Relaxed point defects in Cu2InGaTe2Se2 (C2)

Each is one defect in a periodic cell, named by the atoms that it adds and removes. Nearby atoms may have rearranged, and its site needn't be the most stable one. Unless it was free, the lattice is the bulk crystal's, which may come from another functional.

One interstitial Mg atom (Cu32Ga16In16MgSe32Te32, charge +2), relaxed in r2SCAN+rVV10:
129
Lattice="-8.3229 -11.7436 8.346 8.3229 -11.7436 -8.346 8.3484 -11.7436 8.3554" pbc="T T T"
Cu 8.304 -11.74 -8.312
Se 8.296 -13.14 -6.363
Ga 6.225 -14.494 -6.237
In 4.154 -17.599 -4.163
Te 10.238 -15.96 -4.201
Te 6.075 -10.083 -4.231
Te 6.378 -15.966 -4.095
Se 8.3 -19.026 -2.198
Se 4.142 -13.152 -2.205
Ga 6.225 -20.363 -2.077
Cu 10.387 -20.289 -2.094
Ga 2.074 -14.5 -2.082
Cu 6.231 -14.418 -2.078
Cu 2.082 -8.506 -2.088
Se 4.156 -19.028 -1.957
Se 12.486 -19.029 -2.008
Se 8.321 -13.147 -1.954
Se 4.181 -7.195 -2.017
Te 10.245 -21.867 -0.098
Te 1.926 -21.839 -0.059
Cu 12.469 -17.626 -0.07
Te 6.084 -15.964 -0.06
Te 1.938 -10.077 -0.085
In 12.488 -23.48 0.014
Te 14.715 -21.836 0.045
In 0.007 -17.598 -0.006
Cu 4.154 -17.64 0.005
In 8.312 -17.587 0.002
Cu 0.005 -11.759 -0.002
Cu 8.321 -11.769 0.015
In 4.156 -11.731 0.002
In 4.169 -23.443 0.063
Te 6.397 -21.833 0.076
Te 2.227 -15.966 0.067
Te 10.547 -15.962 0.082
Te 6.386 -10.09 0.072
Cu 4.152 -5.848 0.052
Te 2.152 -4.165 0.095
Se 12.462 -19.162 1.78
Se 8.327 -24.871 1.998
Se 4.153 -19.027 1.969
Se -0.003 -13.153 1.964
Se 8.33 -13.18 1.97
Se 4.134 -7.273 1.962
Cu 10.41 -26.159 2.115
Ga 2.09 -20.373 2.099
Ga 10.322 -20.433 2.063
Cu -2.056 -20.326 2.073
Cu 6.244 -20.286 2.1
Ga 6.236 -14.501 2.09
Cu 2.087 -14.422 2.084
Cu -2.098 -8.564 2.106
Ga 2.058 -8.632 2.079
Ga 6.255 -26.167 2.195
Cu 2.068 -26.129 2.159
Se 12.5 -24.895 2.224
Se 0.01 -19.032 2.199
Se 8.327 -19.007 2.219
Se 4.171 -13.15 2.213
Se -0.008 -7.29 2.235
Se 4.165 -24.888 2.25
In 12.532 -17.787 3.906
Te 10.275 -27.71 4.125
Te 6.104 -21.833 4.121
Te 1.943 -15.969 4.103
Te -2.256 -10.108 4.132
Te 6.063 -10.069 4.097
In 4.155 -29.309 4.161
In 0 -23.455 4.193
Cu 4.174 -23.501 4.215
In 8.341 -23.451 4.226
Cu 12.493 -23.51 4.187
Cu 0.038 -17.656 4.171
In 4.183 -17.608 4.181
Cu 8.363 -17.625 4.194
Te -1.95 -16.013 4.188
Te 6.419 -15.968 4.239
Te 10.334 -15.967 4.189
Cu -4.167 -11.805 4.198
Cu 4.148 -11.765 4.173
In -0.014 -11.709 4.159
Te 2.219 -10.091 4.231
Cu -0.018 -5.892 4.188
Te 6.412 -27.724 4.269
Te 2.24 -21.839 4.25
Te 10.579 -21.815 4.252
Se 8.328 -30.774 6.146
Se 0.017 -19.038 6.126
Se 8.322 -19.026 6.149
Se 4.126 -13.149 6.14
Ga 6.247 -32.098 6.248
Se 4.167 -24.906 6.164
Se -4.231 -13.201 6.189
Cu 10.418 -32.039 6.272
Ga 2.078 -26.218 6.288
Cu 6.255 -26.176 6.29
Ga -2.048 -20.373 6.269
Ga 6.243 -20.38 6.276
Cu 2.113 -20.306 6.278
Mg -4.11 -15.981 6.302
Cu -1.937 -14.51 6.296
Ga 2.089 -14.525 6.262
Cu 6.177 -14.436 6.257
Ga 10.183 -14.346 6.318
Se 8.345 -24.908 6.404
Se 4.186 -19.02 6.4
Se 0.025 -13.152 6.367
Se 8.186 -13.043 6.368
Te 6.105 -27.732 8.304
Te 1.936 -21.843 8.301
Te 6.11 -15.951 8.302
In 4.176 -23.453 8.351
Te 6.415 -21.839 8.43
In 0.112 -17.682 8.357
Cu 4.187 -17.637 8.366
In 8.289 -17.647 8.371
Te -2.115 -15.987 8.414
Te 2.257 -15.953 8.436
Cu -0.017 -11.782 8.351
Se 4.173 -19.026 10.33
Ga 6.256 -26.191 10.398
Cu -2.085 -20.275 10.423
Cu 2.103 -26.185 10.472
Ga 2.124 -20.39 10.458
Se 4.183 -24.894 10.566
Se 0.034 -19.053 10.581
In -0.018 -23.408 12.448
Cu 0.031 -17.645 12.531
Te 2.254 -21.861 12.612
